Relaxed surfaces of Fe3Co4 (R-3)

Miller indices refer to the conventional cell with roughly a = 10.6 Å, c = 4.9 Å. A slab's termination, or an adsorbate's site, needn't be the most stable one. Unless it was free, the lattice is the bulk crystal's, which may come from another functional.

A (14-50) slab (48 Co and 36 Fe atoms, net moment 194.4 μB), relaxed in r2SCAN:
84
Lattice="4.9013 0 0 1.6338 16.1872 0 0 0 24.1628" pbc="T T F"
Fe 3.279 11.55 7.049
Fe 4.886 13.876 7.05
Fe 1.632 2.319 7.054
Fe 3.263 4.602 7.071
Co 2.454 6.939 7.14
Co 4.905 6.941 7.148
Fe 1.645 9.273 7.065
Fe 1.633 16.183 7.061
Co 4.083 2.311 7.16
Co 0.828 4.649 7.153
Co 4.077 9.231 7.159
Co 5.721 11.562 7.194
Co 2.444 13.865 7.191
Co 4.085 16.184 7.161
Co 0.823 1.161 9.08
Fe 3.27 1.154 9.06
Co 2.451 3.464 9.079
Fe 4.91 3.469 9.055
Fe 1.633 5.791 9.059
Co 4.081 5.771 9.089
Co 0.825 8.104 9.092
Fe 3.273 8.087 9.06
Co 2.446 10.413 9.078
Fe 4.891 10.4 9.072
Co 1.63 12.717 9.066
Co 4.082 12.717 9.076
Fe 3.27 15.034 9.066
Co 5.721 15.022 9.076
Fe 0.003 0.004 11.077
Co 2.451 0.003 11.082
Co 1.634 2.314 11.076
Co 4.086 2.312 11.08
Co 0.82 4.622 11.083
Fe 3.264 4.619 11.076
Co 2.455 6.941 11.09
Fe 4.903 6.931 11.086
Fe 1.635 9.249 11.084
Co 4.081 9.247 11.09
Fe 3.266 11.566 11.08
Co 5.718 11.564 11.083
Co 2.448 13.872 11.082
Fe 4.902 13.879 11.073
Co 0.821 1.159 13.073
Fe 3.267 1.157 13.079
Co 2.446 3.465 13.073
Fe 4.9 3.475 13.077
Fe 1.638 5.787 13.087
Co 4.082 5.785 13.079
Co 3.267 8.092 13.087
Co 5.717 8.094 13.083
Co 2.451 10.403 13.081
Fe 4.898 10.402 13.085
Fe 1.633 12.715 13.089
Co 4.087 12.721 13.08
Fe 3.269 15.027 13.083
Co 5.718 15.03 13.08
Fe 0.011 0.006 15.09
Fe 1.628 2.319 15.103
Co 4.076 2.302 15.071
Co 0.821 4.635 15.074
Fe 3.269 4.615 15.104
Co 2.45 6.942 15.084
Fe 4.892 6.937 15.108
Co 4.079 9.246 15.083
Fe 1.632 9.252 15.103
Fe 3.265 11.56 15.097
Co 5.716 11.571 15.086
Co 2.453 13.876 15.087
Co 4.905 13.877 15.097
Co 4.089 16.181 15.085
Co 0.824 1.175 17.004
Co 2.447 3.467 17.023
Co 4.898 3.466 17.015
Co 4.073 5.757 17.01
Co 0.819 8.095 17.002
Co 2.45 10.409 17.001
Co 4.091 12.728 16.971
Co 5.715 15.031 16.969
Fe 3.256 1.133 17.098
Fe 1.638 5.804 17.092
Fe 3.269 8.087 17.109
Fe 4.902 10.41 17.102
Fe 1.649 12.718 17.113
Fe 3.256 15.043 17.114

A (3-2-12) slab (48 Co and 36 Fe atoms, net moment 194.8 μB), relaxed in r2SCAN:
84
Lattice="6.9361 0 0 2.309 11.445 0 0 0 24.1569" pbc="T T F"
Fe 5.773 1.632 7.048
Fe 3.47 9.789 7.047
Fe 3.471 0.012 7.054
Fe 1.126 3.258 7.058
Fe 5.806 6.552 7.055
Fe 8.089 8.184 7.062
Co 1.15 0.815 7.189
Co 3.478 2.471 7.155
Co 5.758 4.075 7.155
Co 3.47 4.906 7.152
Co 1.176 5.729 7.152
Co 3.451 7.338 7.155
Co 5.782 8.994 7.161
Co 8.093 10.629 7.189
Fe 6.933 4.902 9.048
Co 4.633 0.815 9.076
Fe 2.322 1.636 9.064
Co 6.934 2.442 9.072
Fe 4.616 3.275 9.063
Co 2.297 4.079 9.088
Co 4.639 5.734 9.093
Fe 2.313 6.536 9.058
Co 6.928 7.352 9.079
Fe 4.617 8.176 9.052
Co 2.31 9.002 9.076
Fe 6.925 9.809 9.068
Co 4.611 10.629 9.072
Co 2.312 11.444 9.064
Co 1.153 0.816 11.079
Fe 5.778 1.638 11.074
Co 3.462 2.448 11.089
Fe 1.15 3.27 11.075
Co 5.779 4.091 11.081
Fe 3.464 4.907 11.078
Co 8.083 5.723 11.08
Co 5.781 6.542 11.079
Co 3.47 7.357 11.082
Fe 8.09 8.17 11.073
Co 5.774 8.986 11.081
Fe 3.462 9.807 11.076
Co 8.09 10.628 11.079
Fe 5.775 11.439 11.075
Fe 6.932 0.003 13.084
Co 4.616 0.815 13.075
Co 2.305 1.63 13.078
Co 6.939 2.45 13.077
Fe 4.622 3.265 13.079
Co 2.307 4.081 13.075
Fe 6.936 4.902 13.081
Co 4.624 5.724 13.068
Fe 2.308 6.534 13.083
Co 6.933 7.356 13.078
Fe 4.62 8.178 13.082
Co 2.305 8.989 13.078
Fe 6.933 9.81 13.08
Co 4.621 10.631 13.076
Co 1.159 0.82 15.078
Fe 5.773 1.637 15.099
Co 3.447 2.438 15.064
Fe 1.153 3.27 15.109
Co 5.789 4.093 15.069
Fe 3.47 4.897 15.094
Co 8.089 5.731 15.085
Fe 5.764 6.536 15.093
Co 3.453 7.357 15.081
Co 8.083 8.173 15.093
Co 5.784 8.988 15.084
Fe 3.47 9.809 15.089
Co 8.085 10.615 15.081
Fe 5.778 11.441 15.105
Co 4.635 0.834 17.002
Co 6.91 2.443 17.005
Co 4.616 3.267 17.005
Co 2.328 4.098 17.002
Co 4.608 5.701 17.001
Co 6.936 7.358 16.968
Co 2.302 8.988 16.968
Co 4.613 10.623 16.996
Fe 2.28 1.62 17.102
Fe 6.96 4.915 17.099
Fe 2.313 6.54 17.109
Fe 4.615 8.16 17.103
Fe 6.925 9.828 17.11
Fe 9.242 11.434 17.095

A (11-20) slab (32 Co and 24 Fe atoms, net moment 129.9 μB), relaxed in r2SCAN:
56
Lattice="4.9013 0 0 -1.6338 12.2364 0 0 0 24.737" pbc="T T F"
Co 0.756 12.193 7.185
Co 3.203 12.191 7.272
Fe -0.063 3.926 7.919
Fe 1.583 10.032 7.866
Co -0.847 10.059 7.92
Co 2.422 3.902 7.96
Fe 3.279 1.747 8.527
Co 0.82 1.763 8.579
Fe -0.005 7.856 8.57
Co 2.446 7.891 8.679
Co 0.845 5.681 9.328
Fe 3.307 5.708 9.258
Fe -0.029 11.801 9.333
Co 2.409 11.784 9.391
Fe 1.652 3.5 10.091
Co 4.095 3.497 10.105
Co 0.799 9.603 10.12
Fe 3.259 9.6 10.104
Fe 0.007 1.315 10.845
Fe 1.645 7.416 10.849
Co 2.461 1.318 10.855
Co -0.799 7.429 10.863
Fe 0.011 5.247 11.596
Co 2.468 5.242 11.608
Co -0.824 11.357 11.628
Fe 1.62 11.354 11.624
Co 0.822 3.064 12.359
Co 3.273 3.063 12.361
Co -0.005 9.173 12.376
Co 2.446 9.172 12.378
Fe 1.647 0.882 13.113
Co 4.092 0.879 13.109
Co 0.799 6.994 13.129
Fe 3.257 6.989 13.141
Fe 1.622 4.82 13.888
Co 4.066 4.807 13.874
Co 0.806 10.918 13.882
Fe 3.261 10.921 13.892
Fe 0.008 2.636 14.633
Co 2.469 2.633 14.617
Co -0.828 8.74 14.632
Fe 1.616 8.736 14.646
Co 0.859 0.453 15.346
Fe 3.297 0.435 15.404
Co 2.423 6.555 15.409
Fe -0.04 6.528 15.479
Co 0.821 4.345 16.058
Fe 3.272 4.381 16.167
Fe -0.011 10.489 16.21
Co 2.448 10.473 16.158
Co 4.114 2.177 16.817
Co 0.845 8.335 16.777
Fe 3.33 8.31 16.818
Fe 1.685 2.205 16.871
Co 0.065 0.045 17.465
Co 2.512 0.043 17.552

A (10-10) slab (32 Co and 24 Fe atoms, net moment 130.4 μB), relaxed in r2SCAN with the first 20 atoms held:
56
Lattice="4.9013 0 0 0 10.597 0 0 0 25.9443" pbc="T T F"
Co 0.816 0.756 11.005
Fe 3.27 0.761 11.002
Fe 0.002 3.028 11.447
Co 2.449 3.028 11.441
Co 1.634 5.299 11.879
Co 4.084 5.299 11.879
Co 0.818 7.569 12.317
Fe 3.265 7.569 12.311
Co 2.452 9.841 12.753
Fe 4.899 9.836 12.756
Fe 1.636 1.509 13.188
Co 4.083 1.514 13.191
Co 0.818 3.784 13.626
Fe 3.265 3.789 13.629
Fe 0.002 6.059 14.061
Co 2.449 6.055 14.064
Fe 1.636 8.327 14.506
Co 4.083 8.327 14.5
Co 0.817 0 14.938
Co 3.268 0 14.938
Fe 3.351 1.546 7.154
Co 0.855 1.523 7.258
Fe 0.03 3.789 7.522
Co 2.482 3.758 7.6
Fe 1.645 6.059 7.929
Co 4.095 6.047 8.03
Fe 3.259 8.315 8.37
Co 0.818 8.343 8.464
Co 4.869 10.552 8.748
Co 2.452 10.593 8.81
Fe 1.65 2.274 9.273
Co 4.106 2.269 9.276
Fe 3.282 4.548 9.683
Co 0.834 4.551 9.707
Fe 0.006 6.82 10.111
Co 2.449 6.811 10.133
Fe 1.619 9.093 10.555
Co 4.068 9.083 10.568
Fe 0.019 2.265 15.397
Co 2.471 2.262 15.381
Fe 1.628 4.538 15.834
Co 4.078 4.529 15.799
Co 0.813 6.821 16.234
Fe 3.26 6.796 16.263
Co 2.434 9.094 16.668
Fe 4.882 9.082 16.685
Co 4.094 0.757 17.122
Fe 1.651 0.802 17.21
Co 0.824 3.073 17.491
Fe 3.267 3.006 17.573
Co 2.436 5.302 17.932
Co 4.883 5.325 17.925
Co 4.047 7.571 18.35
Fe 1.617 7.573 18.426
Co 0.783 9.776 18.73
Fe 3.182 9.821 18.787
